Relaxed structures: Fm-3m CaF2(110) on F-43m YNiBi(110)

3 cells of CaF2(110) on 2 of YNiBi(110), with [1-1-2] along [001]; the film is strained by −3.3% and −3.3% in the plane and +3.0% along its normal. The learned potential PET-MAD placed the film on the substrate, for up to three pairs of terminations. DFT then relaxed up to 6 Å on each side of the interface, with the rest of the substrate held and the rest of the film rigid, and the same atoms of each slab alone.

The interface (20 Bi, 30 Ca, 60 F, 20 Ni and 20 Y atoms), relaxed in r2SCAN+rVV10:
150
Lattice="0 6.4275 0 -9.0898 0 0 0 0 56" pbc="T T F"
Bi -6.817 0.04 7.206
Bi -2.272 0.04 7.206
Y -6.82 3.206 7.377
Y -2.275 3.206 7.377
Ni -4.548 1.529 7.531
Ni -0.004 1.529 7.531
Bi -4.548 3.231 9.613
Bi -0.003 3.231 9.613
Ni -6.818 4.821 9.583
Ni -2.273 4.821 9.583
Y -4.546 6.426 9.593
Y -0.001 6.426 9.593
Bi -6.817 0 11.891
Bi -2.272 0 11.891
Ni -4.545 1.607 11.891
Ni 0 1.607 11.891
Y -6.817 3.214 11.891
Y -2.272 3.214 11.891
Y -4.545 0 14.163
Y 0 0 14.163
Bi -4.545 3.214 14.163
Bi 0 3.214 14.163
Ni -6.817 4.821 14.163
Ni -2.272 4.821 14.163
Bi -6.817 0 16.436
Bi -2.272 0 16.436
Ni -4.545 1.607 16.436
Ni 0 1.607 16.436
Y -6.817 3.214 16.436
Y -2.272 3.214 16.436
Y -4.545 0 18.708
Y 0 0 18.708
Bi -4.545 3.214 18.708
Bi 0 3.214 18.708
Ni -6.817 4.821 18.708
Ni -2.272 4.821 18.708
Bi -6.817 0 20.98
Bi -2.272 0 20.98
Ni -4.545 1.607 20.98
Ni 0 1.607 20.98
Y -6.817 3.214 20.98
Y -2.272 3.214 20.98
Ni -6.818 4.83 23.245
Ni -2.273 4.828 23.239
Bi -4.546 3.208 23.25
Bi 0 3.204 23.252
Y -9.086 6.414 23.268
Y -4.548 6.417 23.268
Bi -2.269 0.036 25.54
Ni -9.084 1.565 25.521
Ni -4.549 1.573 25.509
Y -6.822 3.235 25.521
Y -2.275 3.22 25.52
Bi -6.817 0.053 25.564
Ni -2.283 4.738 27.583
Ni -6.811 4.816 27.638
Bi -9.076 3.183 27.826
Bi -4.591 3.2 27.834
Y -0.023 6.331 27.882
Y -4.505 6.387 27.874
F -8.995 0.098 30.094
F -4.535 6.295 30.099
Ca -0.649 2.214 30.901
Ca -3.707 4.137 30.87
Ca -6.756 6.366 30.863
F -2.903 2.037 30.978
F -1.448 4.317 30.991
F -7.527 2.006 31.092
F -5.915 4.335 31.117
F -5.849 0.894 32.767
F -1.296 0.995 32.809
Ca -6.727 3.16 32.819
F -3.085 5.337 32.799
F -7.633 5.433 32.765
Ca -3.619 1.073 32.877
F -9.029 3.172 32.937
F -4.427 3.158 32.927
Ca -0.767 5.26 32.902
F -7.439 2.091 34.806
F -2.916 2.064 34.829
Ca -0.643 2.084 34.842
F -6.031 4.235 34.802
Ca -3.739 4.243 34.837
F -1.467 4.261 34.835
Ca -6.733 6.378 34.787
F -9.028 6.343 34.86
F -4.44 6.412 34.855
F -5.992 1 36.799
Ca -3.705 1.021 36.798
F -1.418 1.044 36.798
F -9.022 3.143 36.799
Ca -6.735 3.164 36.798
F -4.448 3.186 36.798
F -7.477 5.329 36.798
F -2.962 5.285 36.799
Ca -0.675 5.306 36.798
F -7.477 2.115 38.775
F -2.962 2.071 38.776
Ca -0.675 2.093 38.775
F -5.992 4.214 38.776
Ca -3.705 4.235 38.775
F -1.418 4.257 38.775
F -9.022 6.356 38.776
Ca -6.735 6.378 38.775
F -4.448 6.4 38.775
F -5.992 1 40.752
Ca -3.705 1.021 40.752
F -1.418 1.044 40.752
F -9.022 3.143 40.752
Ca -6.735 3.164 40.752
F -4.448 3.186 40.752
F -7.477 5.329 40.752
F -2.962 5.285 40.752
Ca -0.675 5.306 40.752
F -7.477 2.115 42.729
F -2.962 2.071 42.729
Ca -0.675 2.093 42.729
F -5.992 4.214 42.729
Ca -3.705 4.235 42.729
F -1.418 4.257 42.729
F -9.022 6.356 42.729
Ca -6.735 6.378 42.729
F -4.448 6.4 42.729
F -5.993 0.998 44.714
Ca -3.704 1.021 44.686
F -1.414 1.047 44.713
F -9.023 3.14 44.714
Ca -6.734 3.164 44.686
F -4.444 3.189 44.713
F -7.474 5.332 44.713
F -2.963 5.283 44.714
Ca -0.675 5.306 44.686
F -7.479 2.11 46.661
F -2.959 2.074 46.659
F -5.989 4.217 46.659
F -1.419 4.253 46.661
F -9.019 6.359 46.659
F -4.449 6.395 46.661
Ca -0.675 2.091 46.755
Ca -3.705 4.234 46.755
Ca -6.734 6.376 46.755
Ca -3.703 1.02 48.504
Ca -6.733 3.163 48.504
Ca -0.673 5.305 48.504
F -5.961 1.04 48.69
F -1.444 1.001 48.682
F -4.474 3.144 48.682
F -8.991 3.183 48.69
F -7.504 5.286 48.682
F -2.931 5.325 48.69

The strained slab of Fm-3m CaF2(110) alone (30 Ca and 60 F atoms), relaxed in r2SCAN+rVV10:
90
Lattice="0 6.4275 0 -9.0898 0 0 0 0 32" pbc="T T F"
F -7.504 2.081 7.102
F -2.934 2.117 7.101
F -1.444 4.224 7.102
F -5.964 4.259 7.1
F -8.994 6.402 7.101
F -4.474 6.367 7.102
Ca -0.674 2.099 7.266
Ca -3.704 4.242 7.266
Ca -6.734 6.384 7.266
Ca -3.704 1.028 9.024
Ca -6.734 3.17 9.023
Ca -0.674 5.313 9.023
F -5.989 1.011 9.114
F -1.42 1.045 9.113
F -9.019 3.154 9.114
F -4.45 3.188 9.113
F -7.479 5.33 9.113
F -2.959 5.296 9.114
F -7.476 2.122 11.056
F -2.963 2.077 11.056
Ca -0.674 2.1 11.085
F -5.993 4.22 11.056
Ca -3.705 4.242 11.085
F -1.416 4.265 11.057
F -9.023 6.362 11.056
Ca -6.734 6.385 11.086
F -4.446 6.407 11.056
F -5.992 1.007 13.035
Ca -3.705 1.028 13.035
F -1.417 1.05 13.035
F -9.022 3.15 13.035
Ca -6.735 3.171 13.035
F -4.447 3.193 13.035
F -7.477 5.335 13.035
F -2.962 5.292 13.035
Ca -0.675 5.313 13.035
F -7.477 2.122 15.012
F -2.962 2.078 15.012
Ca -0.675 2.099 15.012
F -5.992 4.221 15.012
Ca -3.705 4.242 15.012
F -1.417 4.264 15.012
F -9.022 6.363 15.012
Ca -6.735 6.384 15.012
F -4.447 6.407 15.012
F -5.992 1.007 16.989
Ca -3.705 1.028 16.989
F -1.417 1.05 16.989
F -9.022 3.15 16.989
Ca -6.735 3.171 16.989
F -4.447 3.193 16.989
F -7.477 5.335 16.989
F -2.962 5.292 16.989
Ca -0.675 5.313 16.989
F -7.477 2.122 18.966
F -2.962 2.078 18.966
Ca -0.675 2.099 18.966
F -5.992 4.221 18.966
Ca -3.705 4.242 18.966
F -1.417 4.264 18.966
F -9.022 6.363 18.966
Ca -6.735 6.384 18.966
F -4.447 6.407 18.966
Ca -3.704 1.028 20.923
F -1.414 1.053 20.95
Ca -6.734 3.171 20.923
F -4.444 3.196 20.95
F -7.474 5.338 20.95
Ca -0.674 5.313 20.923
F -5.993 1.005 20.951
F -9.023 3.147 20.951
F -2.963 5.29 20.951
F -7.479 2.117 22.898
F -2.959 2.081 22.896
F -5.989 4.223 22.896
F -1.419 4.259 22.898
F -9.019 6.366 22.896
F -4.449 6.402 22.898
Ca -0.674 2.098 22.992
Ca -3.704 4.24 22.992
Ca -6.734 6.383 22.992
Ca -3.703 1.027 24.741
Ca -6.733 3.169 24.741
Ca -0.673 5.312 24.741
F -5.961 1.047 24.927
F -1.444 1.008 24.918
F -8.991 3.19 24.927
F -4.474 3.151 24.918
F -7.504 5.293 24.918
F -2.931 5.332 24.927
